Relaxed structures from a DFT study of BCl3 adsorbed on Si(100)-(2×1), with one OH and one H on each dimer, and every OH on the same side of the row

They can include metastable forms and reference structures, such as a clean host or a free molecule. Learned potentials proposed many of the starting structures, and made any amorphous part.

A slab (BCl3H24O4Si56), relaxed in r2SCAN+rVV10 with the first 32 atoms held:
88
Lattice="10.8715 0 0 0 10.8715 0 0 0 32" pbc="T T F"
H 0.806 0.806 5.006
H 6.239 0.804 5
H 1.912 1.912 5.006
H 7.35 1.914 5
H 3.524 3.524 5.006
H 8.957 3.522 5
H 4.63 4.63 5.006
H 10.068 4.632 5
H 0.804 6.239 5
H 6.242 6.242 5.006
H 7.348 7.348 5.006
H 1.914 7.35 5
H 3.522 8.957 5
H 8.959 8.959 5.006
H 4.632 10.068 5
H 10.066 10.066 5.006
Si 0 0 5.928
Si 5.436 0 5.928
Si 2.718 2.718 5.928
Si 8.154 2.718 5.928
Si 0 5.436 5.928
Si 5.436 5.436 5.928
Si 2.718 8.154 5.928
Si 8.154 8.154 5.928
Si 4.077 1.359 7.287
Si 9.513 1.359 7.287
Si 1.359 4.077 7.287
Si 6.795 4.077 7.287
Si 4.077 6.795 7.287
Si 9.513 6.795 7.287
Si 1.359 9.513 7.287
Si 6.795 9.513 7.287
Si 8.128 0.021 8.644
Si 5.445 2.692 8.646
Si 10.85 2.744 8.643
Si 8.178 5.426 8.643
Si 2.694 5.455 8.647
Si 0.017 8.12 8.642
Si 5.416 8.18 8.646
Si 2.753 10.855 8.64
Si 1.383 1.376 9.91
Si 4.059 4.064 9.934
Si 6.801 6.808 9.929
Si 9.494 9.489 9.915
Si 6.78 1.351 10.079
Si 9.517 4.091 10.075
Si 1.353 6.786 10.083
Si 4.091 9.526 10.083
Si 5.463 5.406 11.212
Si 0.052 10.823 11.165
Si 2.701 2.722 11.296
Si 8.133 8.171 11.291
Si 8.139 2.731 11.441
Si 2.733 8.15 11.448
Si 5.439 0.005 11.519
Si 10.869 5.433 11.505
Si 9.616 1.272 12.561
Si 4.16 6.703 12.647
Si 6.732 4.143 12.735
Si 9.436 6.865 12.748
Si 1.316 9.573 12.703
Si 4.014 1.444 12.77
Si 1.401 4.013 12.814
Si 6.828 9.443 12.831
Si 8.75 10.379 13.825
Si 2.22 0.485 13.948
Si 0.449 2.13 13.916
Si 10.414 8.648 13.936
Si 4.929 3.256 13.965
Si 3.232 4.981 13.958
Si 7.65 5.932 13.963
Si 5.882 7.584 13.981
H 10.784 8.345 15.346
H 2.534 0.105 15.358
O 8.554 0.279 15.404
O 10.52 2.239 15.402
H 5.298 2.945 15.373
H 8.015 5.541 15.357
O 2.824 5.502 15.474
O 5.178 7.768 15.469
H 9.184 1.021 15.602
H 3.406 6.183 15.836
Cl 5.9 0.117 16.003
H 5.709 8.242 16.127
H 0.116 2.576 16.173
B 7.644 10.717 16.548
Cl 7.94 8.892 16.788
Cl 8.116 0.841 17.988

A slab (BCl3H24O4Si56), relaxed in r2SCAN+rVV10 with the first 32 atoms held:
88
Lattice="10.8715 0 0 0 10.8715 0 0 0 32" pbc="T T F"
H 0.806 0.806 5.006
H 6.239 0.804 5
H 1.912 1.912 5.006
H 7.35 1.914 5
H 3.524 3.524 5.006
H 8.957 3.522 5
H 4.63 4.63 5.006
H 10.068 4.632 5
H 0.804 6.239 5
H 6.242 6.242 5.006
H 7.348 7.348 5.006
H 1.914 7.35 5
H 3.522 8.957 5
H 8.959 8.959 5.006
H 4.632 10.068 5
H 10.066 10.066 5.006
Si 0 0 5.928
Si 5.436 0 5.928
Si 2.718 2.718 5.928
Si 8.154 2.718 5.928
Si 0 5.436 5.928
Si 5.436 5.436 5.928
Si 2.718 8.154 5.928
Si 8.154 8.154 5.928
Si 4.077 1.359 7.287
Si 9.513 1.359 7.287
Si 1.359 4.077 7.287
Si 6.795 4.077 7.287
Si 4.077 6.795 7.287
Si 9.513 6.795 7.287
Si 1.359 9.513 7.287
Si 6.795 9.513 7.287
Si 8.134 0.026 8.646
Si 5.471 2.701 8.64
Si 10.846 2.739 8.644
Si 8.163 5.41 8.646
Si 2.697 5.462 8.643
Si 0.024 8.144 8.643
Si 5.412 8.172 8.647
Si 2.735 10.838 8.642
Si 1.341 1.336 9.915
Si 4.101 4.093 9.91
Si 6.777 6.782 9.934
Si 9.519 9.526 9.929
Si 6.81 1.372 10.083
Si 9.498 4.068 10.079
Si 1.363 6.809 10.075
Si 4.071 9.504 10.083
Si 2.77 2.67 11.165
Si 8.181 8.124 11.213
Si 10.851 0.017 11.292
Si 5.419 5.44 11.296
Si 10.857 5.449 11.441
Si 5.451 10.868 11.448
Si 8.157 2.723 11.519
Si 2.715 8.15 11.504
Si 1.462 3.989 12.562
Si 6.878 9.421 12.647
Si 4.034 1.419 12.702
Si 9.45 6.861 12.735
Si 1.282 9.583 12.748
Si 9.547 1.289 12.831
Si 6.732 4.162 12.77
Si 4.119 6.731 12.814
Si 0.597 2.225 13.826
Si 2.261 0.493 13.936
Si 4.938 3.203 13.948
Si 3.168 4.848 13.916
Si 7.647 5.974 13.965
Si 5.95 7.698 13.958
Si 10.368 8.649 13.963
Si 8.6 10.302 13.982
H 2.631 0.19 15.345
H 5.252 2.822 15.357
O 0.407 2.994 15.406
O 2.367 4.957 15.402
H 8.015 5.662 15.373
H 10.733 8.259 15.357
O 5.542 8.219 15.474
O 7.896 10.488 15.469
H 1.036 3.738 15.603
H 6.123 8.9 15.836
Cl 8.627 2.838 16.016
H 8.426 0.09 16.127
H 2.834 5.293 16.174
B 10.373 2.559 16.553
Cl 10.664 0.732 16.784
Cl 10.854 3.548 17.994

A slab (BCl3H24O4Si56), relaxed in r2SCAN+rVV10 with the first 32 atoms held:
88
Lattice="10.8715 0 0 0 10.8715 0 0 0 32" pbc="T T F"
H 0.806 0.806 5.006
H 6.239 0.804 5
H 1.912 1.912 5.006
H 7.35 1.914 5
H 3.524 3.524 5.006
H 8.957 3.522 5
H 4.63 4.63 5.006
H 10.068 4.632 5
H 0.804 6.239 5
H 6.242 6.242 5.006
H 7.348 7.348 5.006
H 1.914 7.35 5
H 3.522 8.957 5
H 8.959 8.959 5.006
H 4.632 10.068 5
H 10.066 10.066 5.006
Si 0 0 5.928
Si 5.436 0 5.928
Si 2.718 2.718 5.928
Si 8.154 2.718 5.928
Si 0 5.436 5.928
Si 5.436 5.436 5.928
Si 2.718 8.154 5.928
Si 8.154 8.154 5.928
Si 4.077 1.359 7.287
Si 9.513 1.359 7.287
Si 1.359 4.077 7.287
Si 6.795 4.077 7.287
Si 4.077 6.795 7.287
Si 9.513 6.795 7.287
Si 1.359 9.513 7.287
Si 6.795 9.513 7.287
Si 8.129 0.022 8.642
Si 5.454 2.693 8.644
Si 10.852 2.741 8.644
Si 8.179 5.417 8.644
Si 2.695 5.455 8.643
Si 0.018 8.128 8.645
Si 5.415 8.179 8.642
Si 2.743 10.854 8.644
Si 1.366 1.366 9.925
Si 4.068 4.069 9.924
Si 6.799 6.803 9.919
Si 9.501 9.505 9.92
Si 6.794 1.356 10.079
Si 9.52 4.082 10.079
Si 1.355 6.786 10.078
Si 4.082 9.517 10.079
Si 5.453 5.42 11.216
Si 0.011 10.853 11.218
Si 2.72 2.715 11.269
Si 8.152 8.151 11.263
Si 8.161 2.717 11.464
Si 0.007 5.429 11.495
Si 2.724 8.145 11.458
Si 5.446 10.867 11.489
Si 9.588 1.272 12.686
Si 4.028 1.427 12.743
Si 6.737 4.147 12.71
Si 4.153 6.705 12.681
Si 9.447 6.861 12.74
Si 1.292 9.562 12.703
Si 1.425 4.001 12.772
Si 6.859 9.439 12.765
Si 2.217 0.482 13.904
Si 0.485 2.17 13.948
Si 4.953 3.236 13.936
Si 7.648 5.935 13.943
Si 5.907 7.622 13.948
Si 10.378 8.658 13.941
Si 3.237 4.944 13.955
Si 8.671 10.378 13.951
H 2.549 0.058 15.299
H 5.368 2.908 15.329
H 8.004 5.554 15.343
H 10.761 8.302 15.341
O 10.772 2.438 15.488
O 2.795 5.397 15.493
O 5.289 7.92 15.467
O 8.223 10.837 15.487
H 8.789 0.635 15.89
H 3.344 6.084 15.888
H 5.718 8.592 16.007
H 0.521 2.805 16.125
Cl 5.293 0.298 16.79
Cl 3.11 2.303 17.33
B 3.704 0.659 17.408
Cl 2.757 10.292 18.178

A slab (BCl3H24O4Si56), relaxed in r2SCAN+rVV10 with the first 32 atoms held:
88
Lattice="10.8715 0 0 0 10.8715 0 0 0 32" pbc="T T F"
H 0.806 0.806 5.006
H 6.239 0.804 5
H 1.912 1.912 5.006
H 7.35 1.914 5
H 3.524 3.524 5.006
H 8.957 3.522 5
H 4.63 4.63 5.006
H 10.068 4.632 5
H 0.804 6.239 5
H 6.242 6.242 5.006
H 7.348 7.348 5.006
H 1.914 7.35 5
H 3.522 8.957 5
H 8.959 8.959 5.006
H 4.632 10.068 5
H 10.066 10.066 5.006
Si 0 0 5.928
Si 5.436 0 5.928
Si 2.718 2.718 5.928
Si 8.154 2.718 5.928
Si 0 5.436 5.928
Si 5.436 5.436 5.928
Si 2.718 8.154 5.928
Si 8.154 8.154 5.928
Si 4.077 1.359 7.287
Si 9.513 1.359 7.287
Si 1.359 4.077 7.287
Si 6.795 4.077 7.287
Si 4.077 6.795 7.287
Si 9.513 6.795 7.287
Si 1.359 9.513 7.287
Si 6.795 9.513 7.287
Si 8.132 0.026 8.645
Si 5.464 2.698 8.641
Si 10.847 2.74 8.643
Si 8.172 5.41 8.644
Si 2.697 5.46 8.644
Si 0.022 8.14 8.645
Si 5.413 8.175 8.643
Si 2.736 10.845 8.643
Si 1.349 1.351 9.92
Si 4.088 4.083 9.916
Si 6.785 6.785 9.922
Si 9.514 9.522 9.928
Si 6.801 1.366 10.083
Si 9.507 4.071 10.081
Si 1.361 6.803 10.076
Si 4.076 9.509 10.079
Si 2.745 2.692 11.207
Si 8.165 8.133 11.222
Si 10.866 0.006 11.27
Si 5.439 5.428 11.264
Si 5.44 0.001 11.465
Si 8.154 2.721 11.502
Si -0.001 5.438 11.458
Si 2.722 8.151 11.486
Si 1.449 3.996 12.65
Si 4.019 1.426 12.72
Si 9.443 6.852 12.723
Si 6.861 9.421 12.683
Si 1.298 9.586 12.737
Si 9.579 1.302 12.782
Si 6.732 4.151 12.757
Si 4.138 6.718 12.753
Si 2.233 0.505 13.947
Si 0.549 2.24 13.925
Si 4.938 3.21 13.948
Si 3.199 4.892 13.936
Si 10.385 8.633 13.937
Si 8.657 10.311 13.909
Si 7.651 5.955 13.958
Si 5.934 7.659 13.953
H 5.276 2.828 15.348
H 10.717 8.285 15.349
H 2.599 0.155 15.351
H 8.027 5.633 15.363
O 0.143 2.786 15.461
O 2.56 5.17 15.453
O 5.425 8.083 15.474
H 0.762 3.421 15.845
Cl 8.013 10.635 15.883
H 9.402 2.99 15.957
H 6.001 8.681 15.964
H 3.118 5.63 16.088
O 8.45 3.101 16.186
B 8.162 2.775 17.444
Cl 6.5 2.906 18.013
Cl 9.399 2.235 18.586

A slab (BCl3H24O4Si56), relaxed in r2SCAN+rVV10 with the first 32 atoms held:
88
Lattice="10.8715 0 0 0 10.8715 0 0 0 32" pbc="T T F"
H 0.806 0.806 5.006
H 6.239 0.804 5
H 1.912 1.912 5.006
H 7.35 1.914 5
H 3.524 3.524 5.006
H 8.957 3.522 5
H 4.63 4.63 5.006
H 10.068 4.632 5
H 0.804 6.239 5
H 6.242 6.242 5.006
H 7.348 7.348 5.006
H 1.914 7.35 5
H 3.522 8.957 5
H 8.959 8.959 5.006
H 4.632 10.068 5
H 10.066 10.066 5.006
Si 0 0 5.928
Si 5.436 0 5.928
Si 2.718 2.718 5.928
Si 8.154 2.718 5.928
Si 0 5.436 5.928
Si 5.436 5.436 5.928
Si 2.718 8.154 5.928
Si 8.154 8.154 5.928
Si 4.077 1.359 7.287
Si 9.513 1.359 7.287
Si 1.359 4.077 7.287
Si 6.795 4.077 7.287
Si 4.077 6.795 7.287
Si 9.513 6.795 7.287
Si 1.359 9.513 7.287
Si 6.795 9.513 7.287
Si 8.131 0.024 8.643
Si 5.458 2.7 8.645
Si 10.849 2.74 8.645
Si 8.174 5.412 8.643
Si 2.696 5.459 8.643
Si 0.025 8.133 8.643
Si 5.412 8.177 8.645
Si 2.738 10.847 8.643
Si 1.354 1.352 9.922
Si 4.075 4.08 9.925
Si 6.791 6.792 9.92
Si 9.517 9.517 9.917
Si 6.796 1.363 10.079
Si 9.511 4.077 10.081
Si 1.364 6.798 10.081
Si 4.074 9.512 10.082
Si 2.729 2.698 11.233
Si 8.174 8.137 11.224
Si 5.437 5.435 11.251
Si 0.003 10.864 11.251
Si 5.437 0.002 11.472
Si 8.156 2.715 11.483
Si 0.005 5.437 11.471
Si 2.718 8.155 11.49
Si 9.581 1.283 12.737
Si 4.011 1.423 12.736
Si 1.425 3.988 12.698
Si 6.727 4.146 12.73
Si 4.152 6.732 12.749
Si 9.455 6.865 12.726
Si 6.88 9.434 12.685
Si 1.289 9.582 12.742
Si 3.222 4.901 13.908
Si 7.668 5.932 13.936
Si 5.964 7.664 13.938
Si 8.639 10.353 13.947
Si 2.216 0.505 13.952
Si 0.497 2.216 13.957
Si 4.944 3.212 13.955
Si 10.369 8.655 13.955
H 8.08 5.524 15.309
H 2.587 0.14 15.352
H 5.288 2.865 15.364
H 10.733 8.282 15.354
O 10.839 2.616 15.477
O 5.501 8.155 15.476
O 8.031 10.701 15.456
Cl 2.578 5.372 15.845
H 6.089 8.812 15.875
H 8.566 0.381 16.034
H 0.51 3.233 15.98
H 5.556 6.822 16.653
O 5.844 6.031 17.157
Cl 7.989 7.661 17.588
B 7.059 6.145 17.686
Cl 7.785 4.777 18.508
